Relaxed structures: Fd-3m Si(110) on Pnma YFeO3(100)

2 cells of Si(110) on 1 of YFeO3(100), with [001] along [001]; the film is strained by −1.5% and −3.3% in the plane and +1.7% along its normal. The learned potential PET-MAD placed the film on the substrate, for up to three pairs of terminations. DFT then relaxed up to 6 Å on each side of the interface, with the rest of the substrate held and the rest of the film rigid, and the same atoms of each slab alone.

The interface (Fe16H4O48Si48Y16), relaxed in r2SCAN+rVV10:
132
Lattice="5.2531 0 0 0 7.5678 0 0 0 60.48" pbc="T T F"
O 4.383 0.147 7.447
O 4.384 3.639 7.446
O 2.104 1.893 8.06
Y 5.132 5.677 8.069
Fe 2.768 0.129 8.416
Fe 2.768 3.657 8.416
O 2.956 5.675 8.391
Y 5.227 1.895 8.545
O 1.089 4.178 9.388
O 1.091 7.174 9.388
O 3.648 0.385 10.093
O 3.651 3.394 10.091
Y 2.499 5.676 10.685
O 0.587 1.892 10.842
Fe 0.037 0.031 11.069
Fe 0.037 3.754 11.07
O 4.733 5.676 11.189
Y 2.74 1.891 11.484
O 1.603 4.21 12.194
O 1.602 7.141 12.194
O 4.244 0.429 12.76
O 4.244 3.355 12.76
Y 0.099 5.676 13.46
O 2.045 1.892 13.635
Fe 2.627 0 13.852
Fe 2.627 3.784 13.852
O 3.208 5.676 14.069
Y 5.154 1.892 14.245
O 1.009 4.213 14.945
O 1.009 7.139 14.945
O 3.636 0.429 15.554
O 3.636 3.355 15.554
Y 2.527 5.676 16.254
O 0.582 1.892 16.429
Fe 0 0 16.646
Fe 0 3.784 16.646
O 4.672 5.676 16.863
Y 2.726 1.892 17.039
O 1.617 4.213 17.739
O 1.617 7.139 17.739
O 4.244 0.429 18.348
O 4.244 3.355 18.348
Y 0.099 5.676 19.048
O 2.045 1.892 19.224
Fe 2.627 0 19.441
Fe 2.627 3.784 19.441
O 3.208 5.676 19.658
Y 5.154 1.892 19.833
O 1.009 4.213 20.533
O 1.009 7.139 20.533
O 3.636 0.429 21.142
O 3.636 3.355 21.142
Y 2.527 5.676 21.843
O 0.582 1.892 22.018
Fe 0 0 22.235
Fe 0 3.784 22.235
O 4.672 5.676 22.452
Y 2.726 1.892 22.627
O 1.617 4.213 23.328
O 1.617 7.139 23.328
O 4.24 0.428 23.934
O 4.238 3.355 23.932
Y 0.104 5.677 24.629
O 2.047 1.892 24.839
Fe 2.619 3.799 25.032
Fe 2.621 7.552 25.033
O 3.241 5.675 25.299
Y 5.151 1.896 25.413
O 1.009 4.269 26.142
O 1.013 7.079 26.145
O 3.624 0.375 26.733
O 3.621 3.407 26.731
Y 2.465 5.672 27.43
O 0.587 1.896 27.547
Fe 5.246 0.029 27.873
Fe 5.246 3.762 27.875
Y 2.709 1.892 28.051
O 4.511 5.672 28.621
O 1.904 3.973 28.947
O 1.899 7.375 28.943
Si 4.838 1.888 30.182
Si 4.952 5.67 30.297
Si 1.025 3.778 30.376
Si 1.023 7.565 30.375
Si 3.604 5.67 32.218
Si 2.334 0.035 32.302
Si 3.743 1.885 32.262
Si 2.335 3.736 32.303
Si 4.961 1.885 34.242
Si 1.036 3.777 34.235
Si 4.942 5.669 34.178
Si 1.036 7.561 34.234
Si 3.667 1.885 36.177
Si 2.329 3.776 36.177
Si 3.667 5.669 36.177
Si 2.329 7.56 36.177
Si 4.956 1.884 38.13
Si 1.04 3.777 38.13
Si 4.956 5.668 38.13
Si 1.04 7.561 38.13
Si 3.667 1.885 40.083
Si 2.329 3.776 40.083
Si 3.667 5.669 40.083
Si 2.329 7.56 40.083
Si 4.956 1.884 42.036
Si 1.04 3.777 42.036
Si 4.956 5.668 42.036
Si 1.04 7.561 42.036
Si 3.667 1.885 43.99
Si 2.329 3.776 43.99
Si 3.667 5.669 43.99
Si 2.329 7.56 43.99
Si 4.956 1.884 45.943
Si 1.04 3.777 45.943
Si 4.956 5.668 45.943
Si 1.04 7.561 45.943
Si 3.665 1.889 47.889
Si 2.331 3.781 47.889
Si 3.665 5.673 47.889
Si 2.331 7.565 47.889
Si 1.042 0 49.836
Si 4.951 1.892 49.837
Si 1.042 3.784 49.836
Si 4.951 5.676 49.837
Si 2.329 0.004 51.787
Si 3.662 1.897 51.787
Si 2.329 3.788 51.787
Si 3.662 5.681 51.787
H 1.407 0.005 52.962
H 4.584 1.899 52.962
H 1.407 3.789 52.962
H 4.584 5.683 52.962

The strained slab of Fd-3m Si(110) alone (H4Si48), relaxed in r2SCAN+rVV10:
52
Lattice="5.2531 0 0 0 7.5678 0 0 0 36" pbc="T T F"
Si 4.293 1.885 6.518
Si 4.294 5.669 6.518
Si 0.186 3.777 7.257
Si 0.186 7.562 7.257
Si 3.283 1.883 8.692
Si 3.282 5.667 8.691
Si 1.926 3.775 8.779
Si 1.926 7.559 8.779
Si 4.53 1.883 10.696
Si 0.628 3.775 10.743
Si 4.529 5.667 10.696
Si 0.628 7.559 10.744
Si 3.269 1.882 12.682
Si 1.931 3.773 12.682
Si 3.269 5.666 12.682
Si 1.931 7.557 12.682
Si 4.558 1.881 14.635
Si 0.642 3.774 14.635
Si 4.558 5.665 14.635
Si 0.642 7.558 14.635
Si 3.269 1.882 16.588
Si 1.931 3.773 16.588
Si 3.269 5.666 16.588
Si 1.931 7.557 16.588
Si 4.558 1.881 18.541
Si 0.642 3.774 18.541
Si 4.558 5.665 18.541
Si 0.642 7.558 18.541
Si 3.269 1.882 20.495
Si 1.931 3.773 20.495
Si 3.269 5.666 20.495
Si 1.931 7.557 20.495
Si 4.558 1.881 22.448
Si 0.642 3.774 22.448
Si 4.558 5.665 22.448
Si 0.642 7.558 22.448
Si 3.267 1.886 24.394
Si 1.933 3.777 24.394
Si 3.267 5.67 24.394
Si 1.933 7.561 24.394
Si 4.553 1.889 26.343
Si 0.644 3.781 26.341
Si 4.553 5.673 26.343
Si 0.644 7.565 26.341
Si 1.931 0.001 28.292
Si 3.265 1.894 28.292
Si 1.931 3.785 28.292
Si 3.265 5.678 28.292
H 1.009 0.001 29.467
H 4.186 1.896 29.467
H 1.009 3.785 29.467
H 4.186 5.679 29.467
